Relaxed surfaces of MgNa6Cl8 (Fm-3m)

Miller indices refer to the conventional cell with roughly a = 11.1 Å. A slab's termination, or an adsorbate's site, needn't be the most stable one. Unless it was free, the lattice is the bulk crystal's, which may come from another functional.

A (100) slab (16 Cl, 2 Mg and 12 Na atoms), relaxed in r2SCAN with the first 15 atoms held:
30
Lattice="7.8863 0 0 0 7.8863 0 0 0 23.4418" pbc="T T F"
Cl 0 0 9.941
Cl 3.943 0 10.198
Na 1.972 1.972 10.198
Na 5.915 1.972 10.198
Cl 0 3.943 10.198
Na 1.972 5.915 10.198
Na 5.915 5.915 10.198
Cl 3.943 3.943 10.455
Na 3.943 0 12.986
Cl 2.153 2.153 12.986
Cl 5.733 2.153 12.986
Na 0 3.943 12.986
Mg 3.943 3.943 12.986
Cl 2.153 5.733 12.986
Cl 5.733 5.733 12.986
Cl 1.738 1.738 7.32
Cl 6.148 1.738 7.32
Cl 1.738 6.148 7.32
Cl 6.148 6.148 7.32
Na 3.943 0 7.369
Na 0 3.943 7.369
Mg 0 0 7.555
Cl 3.943 3.943 15.552
Na 1.907 1.907 15.716
Na 5.98 1.907 15.716
Na 1.907 5.98 15.716
Na 5.98 5.98 15.716
Cl 3.943 0 15.798
Cl 0 3.943 15.798
Cl 0 0 16.164

A (211) slab (40 Cl, 5 Mg and 30 Na atoms), relaxed in r2SCAN:
75
Lattice="7.8863 0 0 0 19.3173 0 0 0 26.2028" pbc="T T F"
Cl 1.763 17.994 7.519
Na 5.983 13.109 7.643
Cl 6.098 18.059 7.572
Na 5.463 3.866 8.036
Cl 4.116 6.229 7.975
Cl 7.78 4.985 8.597
Cl 7.885 14.476 8.58
Na 3.89 19.222 8.578
Cl 3.937 14.29 8.712
Mg 0.027 19.108 8.732
Na 3.841 9.491 8.781
Cl 6.058 1.593 9.454
Na 1.96 16.066 9.477
Cl 1.724 1.43 9.562
Cl 5.728 11.26 9.606
Na 5.931 16.112 9.563
Na 2.008 6.258 9.663
Na 6.025 6.587 9.835
Cl 2.167 11.3 9.781
Na 0.056 3.22 10.723
Na 0.051 12.892 10.757
Mg 3.889 12.884 10.756
Cl 3.943 17.678 10.845
Cl 7.859 17.787 10.77
Cl 0.106 7.951 11.049
Cl 3.971 8.068 10.971
Cl 2.162 14.324 11.819
Cl 5.722 14.255 11.781
Na 1.994 9.725 12.044
Na 5.965 9.71 12.01
Na 1.987 19.281 11.97
Na 5.89 19.303 11.971
Cl 1.841 4.973 12.052
Cl 6.152 4.992 12.071
Cl 3.976 11.42 12.859
Cl 0.001 1.602 13.077
Mg 0.072 6.439 13.101
Na 3.981 6.439 13.101
Cl 0.001 11.276 13.126
Na 3.967 16.098 13.101
Cl 3.976 1.459 13.344
Cl 6.152 7.886 14.132
Na 1.994 3.153 14.159
Na 5.965 3.168 14.193
Cl 1.841 7.905 14.151
Na 1.987 12.914 14.233
Na 5.89 12.893 14.231
Cl 2.162 17.871 14.384
Cl 5.722 17.94 14.422
Cl 3.971 4.811 15.232
Cl 0.106 4.927 15.154
Cl 7.859 14.409 15.433
Cl 3.943 14.518 15.358
Na 0.051 19.303 15.446
Mg 3.889 19.311 15.446
Na 0.056 9.658 15.48
Cl 2.167 1.578 16.422
Na 6.025 6.291 16.368
Na 2.008 6.62 16.54
Cl 5.728 1.618 16.597
Cl 1.724 11.448 16.64
Na 5.931 16.084 16.639
Cl 6.058 11.285 16.749
Na 1.96 16.129 16.726
Na 3.841 3.387 17.422
Mg 0.027 13.088 17.471
Cl 3.937 17.906 17.491
Cl 7.78 7.893 17.606
Na 3.89 12.973 17.625
Cl 7.885 17.719 17.623
Cl 4.116 6.649 18.228
Na 5.463 9.012 18.167
Cl 6.098 14.136 18.631
Na 5.983 19.086 18.56
Cl 1.763 14.201 18.684

A (210) slab (40 Cl, 5 Mg and 30 Na atoms), relaxed in r2SCAN with the first 30 atoms held:
75
Lattice="11.1529 0 0 -5.5764 12.4693 0 0 0 26.3874" pbc="T T F"
Cl 5.576 3.856 11.036
Na 2.788 3.741 11.266
Na 8.365 3.741 11.266
Cl -2.531 9.975 11.266
Mg 0 9.975 11.266
Cl 2.531 9.975 11.266
Cl 0 3.626 11.496
Cl 0 12.239 12.398
Na 2.788 0 12.513
Na 8.365 0 12.513
Cl -2.788 6.235 12.513
Na 0 6.235 12.513
Cl 2.788 6.235 12.513
Na 5.576 6.235 12.513
Cl 0 0.23 12.628
Cl 0 8.843 13.53
Mg 0 2.494 13.76
Cl 2.531 2.494 13.76
Cl 8.622 2.494 13.76
Na -2.788 8.728 13.76
Na 2.788 8.728 13.76
Cl 5.576 8.613 13.99
Cl 0 4.758 14.892
Na 2.788 4.988 15.007
Na 8.365 4.988 15.007
Cl -2.788 11.222 15.007
Na 0 11.222 15.007
Cl 2.788 11.222 15.007
Na 5.576 11.222 15.007
Cl 5.576 5.218 15.122
Cl 0 2.523 7.39
Cl 5.576 2.863 7.519
Cl -2.762 8.855 7.463
Cl 2.762 8.855 7.463
Na 2.611 2.757 7.598
Na 8.542 2.757 7.598
Na 0 8.776 7.614
Na 5.576 8.938 7.627
Cl 3.149 5.08 8.724
Cl 8.004 5.08 8.724
Cl 5.576 11.34 8.651
Mg 5.576 4.899 8.908
Na -2.899 11.16 8.855
Na 2.899 11.16 8.855
Cl 0 11.145 8.987
Na 0 1.3 9.841
Cl 5.576 7.246 9.778
Cl 2.822 1.268 9.928
Na 5.576 1.266 9.936
Cl 8.33 1.268 9.928
Na -2.787 7.529 9.896
Na 2.787 7.529 9.896
Cl 0 7.716 10.131
Cl 0 1.36 16.057
Cl -3.045 7.511 16.31
Cl 3.045 7.511 16.31
Mg 5.576 7.496 16.324
Na 2.751 1.235 16.358
Cl 5.576 1.166 16.361
Na 8.402 1.235 16.358
Na 5.576 3.801 17.423
Cl 5.576 9.767 17.389
Cl 0 9.916 17.409
Cl 2.821 3.701 17.471
Cl 8.332 3.701 17.471
Na 0 3.788 17.506
Na -2.842 10.037 17.481
Na 2.842 10.037 17.481
Mg 0 12.123 18.233
Na -2.632 6.097 18.621
Na 2.632 6.097 18.621
Cl 5.576 6.312 18.551
Cl -2.213 12.353 18.884
Cl 2.213 12.353 18.884
Cl 0 5.943 19.076

A (311) slab (32 Cl, 4 Mg and 24 Na atoms), relaxed in r2SCAN with the first 23 atoms held:
60
Lattice="7.8863 0 0 -3.9431 13.0779 0 0 0 28.0383" pbc="T T F"
Cl 3.943 11.999 11.989
Cl 0 11.889 12.221
Cl 1.79 5.515 12.299
Cl 6.097 5.515 12.299
Na 1.972 0.594 13.062
Na 5.915 0.594 13.062
Mg 0 7.133 13.062
Na 3.943 7.133 13.062
Cl -1.79 8.752 13.825
Cl 1.79 8.752 13.825
Cl 0 2.378 13.903
Cl 3.943 2.268 14.135
Na 1.972 4.161 14.744
Na 5.915 4.161 14.744
Na 0 10.7 14.744
Cl 0 6.054 15.352
Cl 3.943 5.944 15.584
Cl -1.79 12.648 15.662
Cl 1.79 12.648 15.662
Na 0 1.189 16.425
Mg 3.943 1.189 16.425
Na -1.972 7.728 16.425
Na 1.972 7.728 16.425
Cl 0 1.26 7.441
Na 1.838 3.094 8.183
Na 6.049 3.094 8.183
Na 3.943 9.881 8.189
Cl 3.943 4.797 8.358
Cl 0 4.902 8.809
Cl -2.111 11.541 8.928
Cl 2.111 11.541 8.928
Mg 0 0.062 9.665
Na 2.019 6.388 9.799
Na 5.867 6.388 9.799
Na 0 13.012 9.843
Cl 3.943 8.276 10.291
Cl 1.828 1.654 10.449
Cl 6.059 1.654 10.449
Cl 0 8.196 10.679
Na 0 3.569 11.49
Na -1.957 10.116 11.46
Na 1.957 10.116 11.46
Cl 2.16 2.81 17.137
Cl 5.726 2.81 17.137
Cl 0 9.519 17.16
Cl 3.943 9.523 17.208
Na -2.013 11.269 18.233
Na 2.013 11.269 18.233
Na 3.943 4.733 18.444
Cl 3.943 0.035 18.642
Cl 2.197 6.746 18.939
Cl 5.689 6.746 18.939
Cl 0 0.184 18.968
Mg 3.943 8.463 19.484
Na 2.092 1.708 19.738
Na 5.794 1.708 19.738
Na 0 8.293 19.81
Cl -2.179 9.797 20.452
Cl 2.179 9.797 20.452
Cl 3.943 3.258 20.667
